Relaxed structures from a DFT study of gaseous Ru(O2CH); name: (formato)ruthenium

They can include metastable forms and fragments. An ion may have rearranged or come apart. Learned potentials proposed many of the starting structures.

The neutral form of Ru(O2CH) (1 C, 1 H, 2 O and 1 Ru atoms, quartet), relaxed in ωB97X-D3(BJ):
5
pbc="F F F"
Ru 0.39 -1.123 1.63
O 0.408 0.843 0.582
C -0.103 0.297 -0.432
O -0.38 -0.93 -0.462
H -0.314 0.913 -1.319

The cation of Ru(O2CH) (1 C, 1 H, 2 O and 1 Ru atoms, charge +1, triplet), relaxed in ωB97X-D3(BJ):
5
pbc="F F F"
Ru 0.353 -1.014 1.483
O 0.401 0.772 0.636
C -0.103 0.296 -0.433
O -0.339 -0.955 -0.368
H -0.312 0.901 -1.318

The anion of Ru(O2CH) (1 C, 1 H, 2 O and 1 Ru atoms, charge -1, quintet), relaxed in ωB97X-D3(BJ):
5
pbc="F F F"
Ru 1.367 0.426 -1.674
O 0.874 -0.02 0.697
C -0.346 -0.108 0.424
O -0.854 0.026 -0.715
H -1.041 -0.324 1.267
